Relaxed surfaces of Sc4B12Hf4Hg3Pb (P3m1)

Miller indices refer to the conventional cell with roughly a = 3.2 Å, c = 36.2 Å. A slab's termination, or an adsorbate's site, needn't be the most stable one. Unless it was free, the lattice is the bulk crystal's, which may come from another functional.

A (0001) slab (12 B, 4 Hf, 3 Hg, 1 Pb and 4 Sc atoms), relaxed in r2SCAN with the first 20 atoms held:
24
Lattice="3.1772 0 0 -1.5886 2.7516 0 0 0 48.1264" pbc="T T F"
Sc 0 0 12.445
B 1.589 0.917 14.099
B 0 1.834 14.112
Hf 0 0 15.855
B 1.589 0.917 17.576
B 0 1.834 17.581
Hf 0 0 19.297
B 1.589 0.917 21.045
B 0 1.834 21.055
Sc 0 0 22.741
Hg 1.589 0.917 25.212
Sc 0 1.834 27.684
B 0 0 29.37
B 1.589 0.917 29.379
Hf 0 1.834 31.127
B 0 0 32.844
B 1.589 0.917 32.849
Hf 0 1.834 34.57
B 0 0 36.314
B 1.589 0.917 36.324
Hg 0 0 7.268
Hg 0 1.834 9.992
Sc 0 1.834 37.99
Pb 0 0 40.713

A (10-16) slab (60 B, 20 Hf, 15 Hg, 5 Pb and 20 Sc atoms), relaxed in r2SCAN with the first 51 atoms held:
120
Lattice="3.1772 0 0 0 39.7066 0 0 0 28.9201" pbc="T T F"
Hf 0 1.619 11.757
Hg 0 28.308 11.857
B 1.589 39.383 11.877
B 0 16.228 12.385
Hf 1.589 14.285 12.505
B 0 12.314 12.612
B 0 38.997 12.709
Hf 1.589 37.051 12.828
Sc 0 21.668 12.855
B 0 35.085 12.938
B 1.589 19.774 12.997
Pb 1.589 24.449 13.118
Sc 0 4.751 13.189
B 1.589 2.836 13.322
Hg 1.589 7.38 13.382
B 1.589 11.924 13.443
Sc 0 10.009 13.576
B 0 19.383 13.827
Hg 1.589 30.249 13.752
B 1.589 34.691 13.766
Hf 1.589 17.416 13.936
Sc 0 32.806 13.913
B 0 15.469 14.055
B 0 2.446 14.152
Hf 1.589 0.475 14.259
Hg 1.589 27.164 14.359
B 0 38.239 14.38
B 1.589 15.084 14.887
Hf 0 13.141 15.007
B 1.589 11.17 15.115
B 1.589 37.853 15.212
Hf 0 35.907 15.33
Sc 1.589 20.524 15.357
B 1.589 33.94 15.44
B 0 18.63 15.5
Pb 0 23.305 15.62
Sc 1.589 3.607 15.691
B 0 1.692 15.824
Hg 0 6.236 15.885
B 0 10.78 15.945
Sc 1.589 8.865 16.078
B 1.589 18.239 16.33
Hg 0 29.105 16.255
B 0 33.547 16.269
Hf 0 16.272 16.439
Sc 1.589 31.662 16.415
B 1.589 14.325 16.557
B 1.589 1.302 16.654
Hf 0 39.038 16.762
Hg 0 26.02 16.861
B 1.589 37.095 16.882
Pb 1.589 26.602 7.27
Sc 0 23.647 7.537
Hf 1.589 16.49 7.628
B 0 14.744 7.78
Sc 0 6.841 8.034
Hg 1.589 9.642 8.228
B 1.589 22.054 8.183
B 1.589 5.174 8.547
Sc 0 12.373 8.517
B 1.589 14.286 8.475
B 0 21.646 8.863
Hf 1.589 19.721 9.003
B 0 17.762 9.074
Hg 1.589 29.177 9.092
B 0 4.721 9.184
Hf 1.589 2.748 9.282
B 0 0.935 9.472
B 1.589 17.372 9.892
B 1.589 0.442 10.131
B 1.589 13.472 10.113
Hf 0 15.452 10.07
Pb 0 25.732 10.096
Hf 0 38.194 10.344
Sc 1.589 22.877 10.376
B 0 20.934 10.518
B 1.589 36.38 10.55
Sc 1.589 5.923 10.749
B 0 3.96 10.837
Hg 0 8.528 10.777
Hg 0 31.489 10.8
B 0 13.053 10.925
Sc 1.589 11.16 11.017
B 0 35.906 11.237
B 1.589 20.514 11.318
Hf 0 18.562 11.448
Sc 1.589 34.032 11.36
B 1.589 3.552 11.645
B 1.589 16.629 11.589
B 0 13.951 17.402
Hf 1.589 11.949 17.526
B 0 10 17.596
B 0 36.717 17.72
Hf 1.589 34.768 17.77
Sc 0 19.348 17.924
B 0 32.834 17.945
B 1.589 17.473 17.989
Sc 0 2.402 18.237
B 1.589 0.486 18.328
B 1.589 9.56 18.27
Hg 1.589 5.139 18.471
Pb 1.589 22.031 18.528
B 0 17.027 18.69
Sc 0 7.895 18.764
B 1.589 32.433 18.755
Hf 1.589 15.266 18.913
Sc 0 30.497 18.877
B 0 0.028 19.025
Hg 1.589 27.899 18.967
B 0 13.226 19.148
Hf 1.589 37.918 19.242
B 0 35.958 19.435
B 1.589 13.026 19.608
Hg 1.589 24.891 19.781
B 1.589 35.471 20.084
Hf 0 33.67 20.285
B 1.589 31.699 20.403
B 0 31.269 21.074
Hg 0 27.136 21.731
Sc 1.589 29.725 21.715

A (01-16) slab (60 B, 20 Hf, 15 Hg, 5 Pb and 20 Sc atoms), relaxed in r2SCAN with the first 50 atoms held:
120
Lattice="3.1772 0 0 0 39.7066 0 0 0 28.8042" pbc="T T F"
Hg 1.589 13.482 11.864
B 1.589 21.948 12.028
Hf 0 23.899 12.144
B 1.589 25.876 12.249
Hg 0 36.732 12.328
B 0 5.392 12.537
Sc 1.589 16.492 12.505
B 0 18.415 12.634
Hg 1.589 34.029 12.556
Hf 1.589 7.339 12.655
B 0 9.319 12.759
Sc 0 39.67 13.002
B 1.589 1.861 13.143
B 0 26.247 13.088
Sc 1.589 28.151 13.226
B 1.589 18.789 13.472
B 1.589 9.692 13.597
Hf 0 20.768 13.576
Sc 0 11.615 13.726
B 1.589 22.715 13.694
Pb 1.589 31.314 13.797
B 0 2.23 13.983
Hf 1.589 4.209 14.087
B 0 6.16 14.203
Hg 0 14.626 14.367
B 0 23.092 14.53
Hf 1.589 25.043 14.647
B 0 27.02 14.752
Hg 1.589 37.876 14.831
B 1.589 6.536 15.04
Sc 0 17.636 15.007
B 1.589 19.559 15.137
Hg 0 35.173 15.058
Hf 0 8.483 15.158
B 1.589 10.463 15.261
Sc 1.589 1.108 15.504
B 0 3.005 15.645
B 1.589 27.392 15.59
Sc 0 29.295 15.728
B 0 19.933 15.974
B 0 10.836 16.099
Hf 1.589 21.912 16.078
Sc 1.589 12.759 16.228
B 0 23.859 16.197
Pb 0 32.458 16.299
B 1.589 3.374 16.485
Hf 0 5.353 16.589
B 1.589 7.304 16.706
Hg 1.589 15.77 16.869
B 1.589 24.236 17.033
Sc 1.589 14.512 7.329
Sc 0 37.813 7.674
B 0 16.132 7.855
B 1.589 39.333 8.328
B 1.589 16.572 8.515
Hf 0 18.536 8.622
B 1.589 20.324 8.824
B 0 0.036 9.017
Hf 1.589 1.995 9.131
Hg 1.589 35.641 9.089
Hg 0 12.423 9.18
B 0 3.789 9.336
B 0 20.812 9.479
Hf 1.589 22.761 9.667
B 0 24.567 9.875
Hg 0 33.024 9.926
B 1.589 4.268 9.994
Sc 0 15.371 10.068
Hf 0 6.222 10.173
B 1.589 17.313 10.157
B 1.589 8.011 10.397
Sc 1.589 38.525 10.526
B 1.589 25.039 10.566
B 0 0.755 10.656
Sc 0 26.908 10.677
Pb 0 29.981 10.879
B 0 17.692 10.977
B 0 8.481 11.091
Sc 1.589 10.417 11.103
Hf 1.589 19.634 11.139
B 0 21.575 11.192
B 1.589 1.132 11.477
Hf 0 3.074 11.649
B 1.589 5.02 11.701
Hf 0 26.187 17.087
B 1.589 28.132 17.258
Hg 0 38.992 17.366
B 0 7.678 17.54
Hf 1.589 9.618 17.594
Sc 1.589 18.836 17.63
B 0 20.773 17.647
B 0 11.56 17.756
Sc 0 2.314 18.113
B 0 28.517 18.078
Hg 1.589 36.38 18.063
B 1.589 4.209 18.175
Sc 1.589 30.485 18.209
B 1.589 21.247 18.339
B 1.589 11.939 18.576
Hf 0 23.041 18.56
Sc 0 13.88 18.666
B 1.589 24.999 18.748
B 0 4.695 18.861
Hf 1.589 6.488 19.067
B 0 8.442 19.251
B 0 25.487 19.402
Pb 1.589 33.587 19.371
Hg 0 16.829 19.551
Hf 1.589 27.288 19.601
B 0 29.255 19.734
B 1.589 8.928 19.907
Hg 1.589 0.412 20.017
Hf 0 10.715 20.112
B 1.589 12.679 20.219
B 1.589 29.672 20.407
B 0 13.119 20.879
Hg 0 37.253 20.958
Sc 0 31.211 21.129
Sc 1.589 14.739 21.404
Pb 0 34.312 22.233

A (10-15) slab (48 B, 16 Hf, 12 Hg, 4 Pb and 16 Sc atoms), relaxed in r2SCAN with the first 36 atoms held:
96
Lattice="3.1772 0 0 1.5886 38.6436 0 0 0 25.625" pbc="T T F"
B 3.177 20.308 11.19
Hg 1.589 28.107 11.216
B 1.589 12.84 11.289
B 3.177 0.185 11.375
Hf 1.589 18.352 11.426
Sc 3.177 5.665 11.5
Hg 1.589 8.301 11.523
Sc 3.177 10.938 11.546
Hf 3.177 36.894 11.62
B 3.177 16.417 11.67
B 1.589 3.763 11.757
B 1.589 34.939 11.856
B 1.589 16.086 12.526
B 3.177 3.427 12.61
Sc 1.589 21.546 12.643
Pb 3.177 24.338 12.725
B 3.177 34.6 12.709
Hf 1.589 1.468 12.845
Hf 3.177 14.155 12.772
B 3.177 19.665 12.907
B 1.589 12.195 13.006
Hg 3.177 30.166 12.982
Sc 1.589 32.729 12.977
B 1.589 38.181 13.091
B 1.589 19.328 13.761
Hg 3.177 27.128 13.788
B 3.177 11.86 13.86
B 3.177 37.849 13.946
Hf 3.177 17.373 13.997
Sc 1.589 4.686 14.071
Hg 3.177 7.322 14.094
Sc 1.589 9.958 14.117
B 1.589 15.437 14.241
Hf 1.589 35.915 14.191
B 3.177 2.783 14.328
B 3.177 33.96 14.428
Pb 3.177 26.056 6.849
Sc 1.589 23.137 7.177
Hf 3.177 16.029 7.752
B 3.177 21.61 7.946
B 1.589 14.293 8.031
B 3.177 1.282 8.247
Hg 3.177 28.789 8.397
B 1.589 1.114 8.712
B 3.177 13.879 8.745
B 1.589 21.257 8.661
Sc 1.589 6.464 8.766
Hg 3.177 9.236 8.866
Sc 1.589 11.975 8.935
Hf 3.177 19.346 8.92
B 1.589 17.394 9.119
Hf 1.589 37.731 9.081
B 3.177 4.829 9.359
B 3.177 35.978 9.424
Pb 1.589 25.409 9.691
Hg 1.589 31.191 9.887
B 3.177 17.059 9.955
B 1.589 4.433 10.056
Sc 3.177 22.581 10.077
B 1.589 35.588 10.145
Hf 3.177 2.491 10.26
Hf 1.589 15.153 10.268
B 3.177 13.179 10.449
B 1.589 20.664 10.36
Sc 3.177 33.73 10.373
B 1.589 0.502 10.506
B 3.177 15.12 15.109
B 1.589 2.443 15.168
Sc 3.177 20.549 15.243
Hf 3.177 0.469 15.349
B 1.589 33.602 15.256
Hf 1.589 13.133 15.357
B 1.589 18.676 15.466
Sc 3.177 31.714 15.525
B 3.177 11.19 15.561
Pb 1.589 23.351 15.557
B 3.177 37.203 15.661
Hg 1.589 29.132 15.751
B 3.177 18.285 16.19
B 1.589 10.794 16.258
Hf 1.589 16.535 16.535
B 1.589 36.875 16.5
Sc 3.177 3.647 16.682
Hf 3.177 34.919 16.698
Hg 1.589 6.386 16.75
Sc 3.177 9.159 16.849
B 1.589 1.742 16.871
B 3.177 14.509 16.904
Hg 1.589 26.212 16.88
B 1.589 33.008 16.957
B 1.589 14.341 17.37
B 3.177 1.33 17.587
B 3.177 32.621 17.666
Hf 3.177 38.236 17.864
Sc 1.589 31.105 18.382
Hg 3.177 28.532 18.587

A (01-15) slab (48 B, 16 Hf, 12 Hg, 4 Pb and 16 Sc atoms), relaxed in r2SCAN with the first 44 atoms held:
96
Lattice="3.1772 0 0 -1.5886 38.6436 0 0 0 27.3338" pbc="T T F"
Hf 0 5.108 11.429
Sc 1.589 12.523 11.548
B 1.589 7.048 11.671
B 0 19.697 11.759
Hg 0 34.965 11.832
Hg 1.589 37.677 11.78
B 1.589 27.165 11.859
Hf 1.589 21.666 11.991
Sc 0 29.056 12.12
B 0 23.601 12.235
Hg 1.589 15.485 12.383
B 0 7.369 12.53
Sc 0 1.922 12.643
Hf 1.589 9.305 12.774
B 1.589 3.806 12.906
Pb 0 32.175 12.895
B 0 11.273 13.006
B 1.589 23.923 13.094
Sc 1.589 18.448 13.217
Hf 0 25.863 13.337
B 0 20.359 13.47
B 1.589 27.828 13.569
B 0 4.12 13.768
B 1.589 11.591 13.866
Hf 1.589 6.088 14
Sc 0 13.502 14.12
B 0 8.027 14.243
B 1.589 20.677 14.331
Hg 1.589 0.013 14.351
B 0 28.145 14.43
Hg 1.589 35.944 14.403
Hf 0 22.645 14.562
Sc 1.589 30.036 14.691
B 1.589 24.58 14.807
Hg 0 16.465 14.954
B 1.589 8.349 15.102
Sc 1.589 2.901 15.214
Hf 0 10.284 15.346
B 0 4.786 15.477
Pb 1.589 33.155 15.466
B 1.589 12.253 15.577
B 0 24.903 15.665
Sc 0 19.428 15.788
Hf 1.589 26.842 15.908
Sc 0 0.443 7.155
B 1.588 1.911 7.925
Sc 1.588 16.806 7.896
Hg 0 36.81 8.376
B 0 18.382 8.532
B 0 2.261 8.649
Hf 1.589 4.218 8.88
Hg 1.59 34.248 9.119
B 0 5.991 9.2
B 1.588 18.774 9.223
Hf 0 20.745 9.451
Hg 0 14.611 9.63
B 1.589 22.524 9.762
B 1.589 6.423 9.908
Sc 1.588 0.938 10.055
Pb 1.588 31.28 10.095
Hf 0 8.38 10.224
B 0 2.852 10.337
B 0 22.965 10.469
B 1.589 10.143 10.572
Sc 0 17.465 10.697
Hf 1.589 24.939 10.791
B 1.589 19.396 10.912
B 0 26.708 11.133
B 1.589 3.181 11.181
B 0 10.564 11.304
B 1.589 21.384 16.031
B 1.588 5.24 16.205
B 0 28.766 16.153
B 0 12.553 16.425
Hf 0 7.012 16.544
Sc 1.589 14.485 16.639
B 0 21.805 16.764
B 1.589 8.985 16.867
Hg 0.001 0.945 17.014
B 1.589 29.089 17
Hf 1.589 23.567 17.112
Sc 0 31.011 17.28
B 0 25.525 17.425
Hg 0.002 36.821 17.519
B 0 9.426 17.575
Hg 1.588 17.34 17.706
Hf 1.589 11.206 17.886
B 0 13.176 18.114
B 1.589 25.957 18.134
Hf 0 27.73 18.456
B 1.589 29.679 18.692
Pb 0.001 33.941 18.742
B 1.589 13.569 18.804
Sc 0 15.145 19.44
B 0 30.03 19.413
Sc 1.589 31.512 20.191

A (10-16) slab (60 B, 20 Hf, 15 Hg, 5 Pb and 20 Sc atoms), relaxed in r2SCAN with the first 62 atoms held:
120
Lattice="3.1772 0 0 0 39.7066 0 0 0 29.9879" pbc="T T F"
B 1.589 15.084 12.035
Hf 0 13.141 12.155
B 1.589 11.17 12.262
B 1.589 37.853 12.359
Sc 1.589 20.524 12.505
Hf 0 35.907 12.478
B 0 18.63 12.647
B 1.589 33.94 12.588
Sc 1.589 3.607 12.839
Pb 0 23.305 12.768
B 0 1.692 12.972
Hg 0 6.236 13.032
B 0 10.78 13.093
Sc 1.589 8.865 13.226
Hg 0 29.105 13.402
B 0 33.547 13.416
B 1.589 18.239 13.477
Hf 0 16.272 13.586
Sc 1.589 31.662 13.563
B 1.589 14.325 13.705
B 1.589 1.302 13.802
Hf 0 39.038 13.909
Hg 0 26.02 14.009
B 1.589 37.095 14.03
B 0 13.94 14.537
Hf 1.589 11.997 14.657
B 0 10.026 14.765
B 0 36.709 14.862
Sc 0 19.38 15.007
Hf 1.589 34.763 14.981
B 1.589 17.486 15.15
B 0 32.796 15.09
Sc 0 2.463 15.341
Pb 1.589 22.161 15.27
B 1.589 0.548 15.474
Hg 1.589 5.092 15.535
B 1.589 9.636 15.595
Sc 0 7.721 15.728
Hg 1.589 27.961 15.905
B 1.589 32.403 15.919
B 0 17.095 15.98
Hf 1.589 15.128 16.089
Sc 0 30.518 16.065
B 0 13.181 16.207
B 0 0.158 16.304
Hf 1.589 37.893 16.412
Hg 1.589 24.876 16.512
B 0 35.951 16.532
B 1.589 12.796 17.04
Hf 0 10.853 17.16
B 1.589 8.882 17.267
B 1.589 35.565 17.364
Sc 1.589 18.236 17.51
Hf 0 33.619 17.483
B 1.589 31.652 17.593
B 0 16.342 17.652
Sc 1.589 1.319 17.844
Pb 0 21.017 17.773
Hg 0 3.948 18.037
B 0 39.11 17.977
B 0 8.492 18.098
Sc 1.589 6.577 18.231
Pb 0 25.375 6.973
Sc 1.589 22.466 7.183
B 0 20.891 7.843
B 1.589 20.473 8.508
Hf 0 18.513 8.633
Hg 0 27.955 8.671
B 1.589 16.707 8.833
B 0 16.22 9.482
Hf 1.589 14.262 9.675
Pb 1.589 24.546 9.771
B 0 12.444 9.891
Sc 0 21.708 10.031
Sc 0 4.52 10.139
B 1.589 19.748 10.162
Hg 1.589 7.301 10.44
Hg 1.589 30.18 10.387
B 0 34.819 10.416
B 1.589 11.983 10.586
B 1.589 2.852 10.65
Sc 0 10.067 10.685
B 1.589 34.654 10.871
B 0 19.346 10.971
Hf 1.589 17.413 11.146
Sc 0 32.641 11.073
B 0 15.463 11.198
B 0 2.407 11.302
Hf 1.589 0.425 11.437
Hg 1.589 27.151 11.448
B 0 38.326 11.646
B 1.589 15.851 18.348
B 0 31.251 18.397
Hg 0 26.759 18.543
Hf 0 14.021 18.564
Sc 1.589 29.352 18.622
B 1.589 12.047 18.785
B 1.589 38.723 18.8
Hf 0 36.76 18.852
B 1.589 34.842 19.036
B 0 11.556 19.444
Hg 0 23.688 19.421
Hf 1.589 9.741 19.64
B 0 7.769 19.767
Hf 1.589 32.504 19.921
B 0 34.458 19.854
B 0 30.585 20.115
Sc 0 0.126 20.372
B 1.589 7.323 20.418
B 1.589 37.917 20.447
Hg 1.589 2.879 20.628
Sc 0 5.655 20.926
B 1.589 30.199 20.912
B 0 37.46 21.139
Sc 0 28.358 21.195
Hg 1.589 25.81 21.306
Hf 1.589 35.673 21.377
B 0 33.722 21.557
B 1.589 33.243 22.217
Hf 0 31.501 22.38

A (10-14) slab (48 B, 16 Hf, 12 Hg, 4 Pb and 16 Sc atoms), relaxed in r2SCAN with the first 37 atoms held:
96
Lattice="3.1772 0 0 0 37.7517 0 0 0 25.4559" pbc="T T F"
Sc 1.589 9.008 10.759
Sc 0 24.929 10.817
B 1.589 3.532 11.008
B 0 7.127 11.145
B 0 19.475 11.073
B 1.589 23.071 11.21
Hf 0 1.619 11.384
Hf 1.589 17.565 11.449
Hg 1.589 30.576 11.58
B 0 15.625 11.817
B 1.589 37.436 11.753
B 1.589 6.851 12.019
B 0 22.793 12.084
Hf 0 4.912 12.387
Hf 1.589 20.858 12.453
B 0 37.156 12.626
B 1.589 15.349 12.692
B 1.589 3.003 12.764
B 0 18.944 12.829
Sc 1.589 35.307 13.021
Sc 0 13.469 13.078
Hg 1.589 10.837 13.234
Hg 0 32.751 13.201
Pb 0 26.919 13.341
Sc 0 8.206 13.391
Sc 1.589 24.127 13.449
B 0 2.73 13.64
B 1.589 18.673 13.705
B 1.589 6.325 13.777
B 0 22.269 13.842
Hf 1.589 0.817 14.016
Hf 0 16.763 14.081
Hg 0 29.774 14.212
B 1.589 14.823 14.449
B 0 36.634 14.385
B 0 6.049 14.651
B 1.589 21.991 14.716
Pb 0 28.328 7.403
Hg 0 34.37 7.653
B 1.589 4.403 7.821
Hg 1.589 12.36 7.805
Sc 1.589 36.911 7.819
Sc 0 15.03 7.909
B 0 20.344 7.885
Sc 1.589 25.426 7.902
Sc 0 9.613 7.964
Hg 0 31.432 7.959
B 0 4.273 8.305
B 1.589 20.207 8.367
B 1.589 8.018 8.678
B 0 23.935 8.733
Hf 1.589 2.334 8.832
Hf 0 18.271 8.894
B 0 0.427 9.157
B 1.589 16.358 9.224
B 0 7.676 9.399
B 1.589 23.611 9.471
Hf 1.589 5.754 9.736
Hf 0 21.687 9.8
B 1.589 0.174 10.013
B 0 3.8 10.132
B 0 16.112 10.083
B 1.589 19.735 10.196
Pb 1.589 27.819 10.27
Sc 1.589 14.237 10.438
Sc 0 36.066 10.377
Hg 0 11.595 10.508
Hg 1.589 33.507 10.456
Hf 1.589 4.109 14.949
Hf 0 20.046 15.014
B 0 14.532 15.311
B 1.589 36.339 15.25
B 0 2.241 15.387
B 1.589 18.183 15.448
Sc 0 34.436 15.705
Sc 1.589 12.62 15.75
Hg 0 9.947 15.882
Sc 1.589 7.34 16.077
Sc 0 23.255 16.136
B 1.589 1.985 16.245
Pb 1.589 25.999 16.208
B 0 17.924 16.306
Hg 1.589 31.903 16.323
B 0 5.468 16.384
B 1.589 21.404 16.46
Hf 0 0.085 16.572
Hf 1.589 16.031 16.638
Hg 1.589 29.002 16.946
B 1.589 5.111 17.134
B 0 14.101 17.149
B 1.589 35.906 17.086
B 0 21.035 17.202
Hf 0 3.416 17.525
B 1.589 13.964 17.625
Hf 1.589 19.341 17.591
B 0 35.777 17.569

A (10-12) slab (48 B, 16 Hf, 12 Hg, 4 Pb and 16 Sc atoms), relaxed in r2SCAN with the first 35 atoms held:
96
Lattice="3.1772 0 0 0 36.5286 0 0 0 25.7551" pbc="T T F"
Hg 0 30.771 11.037
B 1.589 0.904 11.125
Sc 1.589 25.073 11.097
B 0 19.855 11.229
B 0 7.919 11.266
B 1.589 4.341 11.649
B 1.589 16.278 11.612
B 0 23.291 11.753
Sc 0 35.66 11.782
B 1.589 19.712 12.136
B 1.589 7.771 12.171
Hf 0 2.502 12.296
Sc 0 14.473 12.265
Hg 1.589 33.157 12.329
B 1.589 23.142 12.658
Hf 0 5.905 12.815
Hg 1.589 11.891 12.799
Hf 0 17.877 12.784
B 1.589 0.641 12.94
Sc 0 9.31 13.334
Hf 0 21.28 13.302
Pb 1.589 27.405 13.308
B 1.589 16.01 13.427
B 1.589 4.07 13.463
B 0 0.49 13.845
Sc 0 24.659 13.817
Hg 1.589 30.357 13.758
B 1.589 19.44 13.95
B 1.589 7.504 13.986
B 0 15.863 14.332
B 0 3.927 14.369
B 1.589 22.876 14.473
Sc 1.589 35.245 14.503
B 0 7.357 14.892
B 0 19.298 14.856
Pb 1.589 27.972 7.254
B 1.589 1.278 7.894
Sc 0 9.921 7.902
Hf 0 22.024 8.012
Hg 1.589 30.872 8.15
Sc 0 25.333 8.261
B 0 1.227 8.383
B 1.589 4.834 8.375
B 1.589 16.725 8.372
B 1.589 20.399 8.633
B 1.589 8.483 8.765
B 0 4.781 8.882
B 0 16.689 8.858
B 1.589 23.663 9.083
Sc 1.589 35.892 9.117
Hg 0 33.377 9.15
B 0 20.146 9.415
B 0 8.242 9.512
Hf 1.589 2.861 9.595
Sc 1.589 14.782 9.588
Hg 0 12.284 9.825
B 0 23.503 9.948
Hf 1.589 6.388 10.111
Hf 1.589 18.323 10.068
B 0 0.992 10.227
Pb 0 27.831 10.192
B 0 4.5 10.747
Sc 1.589 9.814 10.687
B 0 16.411 10.715
Hf 1.589 21.707 10.656
Hf 1.589 2.096 14.992
Sc 1.589 14.045 15.025
Hg 0 32.729 15.177
Hf 1.589 17.448 15.431
B 0 22.752 15.371
Hf 1.589 5.459 15.472
B 0 0.262 15.654
Hg 0 11.438 15.681
Hf 1.589 20.832 16.016
B 0 15.642 16.134
B 0 3.664 16.161
Sc 1.589 8.834 16.166
Pb 0 27.114 16.279
B 1.589 0.114 16.538
Sc 1.589 24.374 16.475
B 0 7 16.702
B 0 18.999 16.67
B 1.589 3.511 17.042
B 1.589 15.486 17.008
Hg 0 30.091 16.965
B 0 22.482 17.223
Sc 0 34.953 17.283
B 1.589 6.739 17.494
B 1.589 18.742 17.457
Hf 0 1.718 17.609
Sc 0 13.758 17.738
B 1.589 22.444 17.703
Hf 0 5.104 18.126
Hf 0 17.123 18.08
Hg 1.589 32.563 18.12
Hg 1.589 11.338 18.501

A (10-13) slab (48 B, 16 Hf, 12 Hg, 4 Pb and 16 Sc atoms), relaxed in r2SCAN with the first 44 atoms held:
96
Lattice="3.1772 0 0 1.5886 37.0431 0 0 0 28.5758" pbc="T T F"
B 3.177 18.621 11.849
Hg 3.177 10.772 11.936
B 3.177 2.924 12.024
B 3.177 36.368 12.142
Sc 1.589 8.158 12.28
Hf 1.589 16.743 12.36
B 3.177 22.003 12.622
Sc 1.589 34.551 12.668
B 3.177 6.31 12.798
B 1.589 2.714 12.917
B 3.177 14.834 12.865
Hg 3.177 32.015 13.029
Hf 1.589 20.099 13.127
Hf 3.177 0.832 13.427
B 3.177 18.216 13.638
Pb 3.177 26.207 13.583
B 1.589 6.096 13.69
B 1.589 14.621 13.757
Sc 1.589 23.43 13.889
B 3.177 35.972 13.933
Hf 3.177 4.188 14.195
Hg 3.177 29.117 14.248
Sc 3.177 12.773 14.275
B 3.177 21.604 14.412
B 1.589 18.008 14.531
Hg 1.589 10.159 14.619
B 1.589 2.311 14.706
B 1.589 35.754 14.824
Sc 3.177 7.545 14.962
Hf 3.177 16.13 15.043
B 1.589 21.39 15.304
Sc 3.177 33.938 15.35
B 1.589 5.697 15.48
B 1.589 14.221 15.547
B 3.177 2.101 15.599
Hg 1.589 31.402 15.711
Hf 3.177 19.486 15.81
Hf 1.589 0.219 16.11
B 1.589 17.603 16.32
Pb 1.589 25.594 16.265
B 3.177 5.483 16.372
B 3.177 14.008 16.439
Sc 3.177 22.817 16.571
B 1.589 35.359 16.616
B 3.177 15.962 7.895
B 1.589 15.889 8.379
Sc 3.177 13.918 8.937
Hg 1.589 11.232 9.205
Sc 3.177 8.523 9.429
B 1.589 3.363 9.671
Hf 3.177 17.351 9.748
B 3.177 3.263 10.155
B 1.589 15.433 10.193
B 1.589 7.016 10.278
Hf 3.177 20.694 10.583
Pb 1.589 26.714 10.584
Hf 1.589 1.308 10.801
B 3.177 6.732 11.027
B 1.589 18.854 10.984
B 3.177 15.238 11.084
Sc 3.177 23.976 11.141
B 1.589 36.653 11.382
Hf 1.589 4.841 11.496
Hg 1.589 29.641 11.513
Sc 1.589 13.391 11.569
B 1.589 22.202 11.749
Hf 1.589 3.548 16.814
Sc 1.589 12.187 16.965
B 1.589 21.02 17.088
B 3.177 17.378 17.202
Hg 1.589 28.479 17.285
B 3.177 1.701 17.386
Hg 3.177 9.537 17.377
B 3.177 35.123 17.487
Hf 1.589 15.5 17.635
Sc 1.589 6.871 17.705
B 3.177 20.842 17.979
Sc 1.589 33.294 18.03
B 3.177 5.013 18.149
B 1.589 1.49 18.26
Hf 1.589 18.898 18.48
Hg 3.177 30.808 18.653
Hf 1.589 36.63 18.732
B 1.589 4.7 18.916
B 3.177 16.913 19.029
Sc 1.589 22.383 19.205
Pb 3.177 25.154 19.297
B 3.177 34.78 19.254
Hf 3.177 3.022 19.428
B 1.589 16.828 19.529
B 3.177 20.459 19.807
B 1.589 34.505 20.015
B 1.589 20.361 20.288
Hg 3.177 28.099 20.373
Sc 3.177 33.125 20.964
Hg 1.589 30.623 21.566

A (10-14) slab (48 B, 16 Hf, 12 Hg, 4 Pb and 16 Sc atoms), relaxed in r2SCAN with the first 43 atoms held:
96
Lattice="3.1772 0 0 0 37.7517 0 0 0 27.2801" pbc="T T F"
B 0 2.2 11.447
B 0 14.547 11.374
B 1.589 18.142 11.511
Sc 0 34.505 11.704
Sc 1.589 12.667 11.76
Hg 0 10.035 11.917
Hg 1.589 31.949 11.884
Pb 1.589 26.116 12.024
Sc 1.589 7.404 12.074
Sc 0 23.325 12.132
B 1.589 1.928 12.322
B 0 17.87 12.387
B 0 5.523 12.459
B 1.589 21.466 12.524
Hf 0 0.014 12.698
Hf 1.589 15.961 12.764
Hg 1.589 28.972 12.894
B 0 14.021 13.132
B 1.589 35.832 13.067
B 1.589 5.246 13.334
B 0 21.189 13.399
Hf 0 3.307 13.702
Hf 1.589 19.254 13.768
B 0 35.551 13.941
B 1.589 13.745 14.007
B 1.589 1.398 14.079
B 0 17.34 14.143
Sc 1.589 33.702 14.336
Sc 0 11.865 14.392
Hg 1.589 9.233 14.549
Hg 0 31.147 14.516
Sc 0 6.601 14.706
Pb 0 25.314 14.656
Sc 1.589 22.523 14.764
B 0 1.126 14.955
B 1.589 17.068 15.019
B 1.589 4.721 15.091
B 0 20.664 15.157
Hf 1.589 36.964 15.33
Hf 0 15.158 15.396
Hg 0 28.17 15.526
B 0 35.029 15.699
B 1.589 13.219 15.764
Hf 1.589 17.499 7.627
B 0 15.779 8.02
Hf 1.589 20.792 8.629
B 1.589 15.417 8.765
B 0 18.932 8.923
B 1.589 2.804 9.131
Sc 0 13.528 9.082
Pb 0 26.809 9.078
Hg 1.589 10.784 9.202
Sc 0 8.014 9.291
Sc 1.589 24.028 9.419
B 0 2.671 9.607
B 1.589 18.657 9.775
B 0 22.223 9.91
B 1.589 6.424 9.995
Hf 1.589 0.672 10.113
Hf 0 16.778 10.199
Hg 0 29.675 10.206
B 1.589 14.827 10.511
B 0 36.691 10.574
B 0 6.076 10.717
B 1.589 21.956 10.767
Hf 1.589 4.154 11.053
Hf 0 20.039 11.157
B 1.589 36.352 11.317
B 0 4.441 15.952
B 1.589 20.458 16.033
Hf 1.589 2.484 16.268
Hf 0 18.521 16.39
B 0 12.866 16.473
B 1.589 34.734 16.552
B 0 0.602 16.709
B 1.589 16.539 16.837
Sc 0 32.872 16.965
Sc 1.589 11.276 17.182
Hg 0 8.493 17.263
B 0 16.417 17.341
Sc 1.589 5.746 17.379
Sc 0 21.917 17.356
Hg 1.589 30.328 17.36
B 1.589 0.331 17.566
Pb 1.589 24.664 17.625
B 0 3.859 17.699
B 1.589 19.965 17.828
Hf 0 36.15 17.901
B 0 19.837 18.303
B 1.589 34.268 18.291
B 1.589 3.496 18.441
Hg 1.589 27.564 18.672
Hf 0 1.783 18.837
B 0 33.939 19.031
Sc 1.589 32.494 19.875
Hg 0 29.94 20.23
